Relaxed surfaces of K2Hf2SnO7 (Pnma)

Miller indices refer to the conventional cell with roughly a = 16.9 Å, b = 3.2 Å, c = 12.7 Å. A slab's termination, or an adsorbate's site, needn't be the most stable one. Unless it was free, the lattice is the bulk crystal's, which may come from another functional.

A (001) slab (8 Hf, 8 K, 28 O and 4 Sn atoms), relaxed in r2SCAN:
48
Lattice="3.1795 0 0 0 17.0261 0 0 0 26.9353" pbc="T T F"
O 2.385 16.166 7.816
O 2.385 6.968 8.06
K 0.795 14.007 8.094
O 0.795 4.296 8.512
Sn 0.795 0.225 8.612
O 2.385 1.567 8.742
K 2.385 9.428 8.675
Hf 0.795 6.333 9.1
O 0.795 11.58 9.52
Hf 2.385 3.544 9.655
O 0.795 8.051 10.248
O 2.385 14.019 10.241
O 2.385 5.468 10.375
O 0.795 16.527 10.445
O 0.795 2.953 10.843
Hf 2.385 12.011 10.772
Hf 0.795 14.838 11.507
O 2.385 10.125 11.688
K 2.385 1.112 12.021
O 0.795 12.702 12.019
Sn 0.795 8.785 12.062
K 0.795 5.194 12.592
O 2.385 15.332 12.671
O 2.385 7.614 12.842
O 0.795 9.412 14.094
O 0.795 1.694 14.264
K 2.385 11.832 14.344
O 2.385 4.324 14.916
Sn 2.385 8.241 14.874
K 0.795 15.914 14.915
O 0.795 6.901 15.248
Hf 2.385 2.188 15.428
O 2.385 14.074 16.093
Hf 0.795 5.015 16.164
O 2.385 0.499 16.49
O 0.795 11.558 16.56
O 0.795 3.007 16.695
O 2.385 8.975 16.687
Hf 0.795 13.482 17.28
O 2.385 5.446 17.415
Hf 2.385 10.693 17.835
O 0.795 15.459 18.194
K 0.795 7.598 18.26
Sn 2.385 16.801 18.323
O 2.385 12.73 18.424
K 2.385 3.019 18.841
O 0.795 10.058 18.875
O 0.795 0.86 19.119
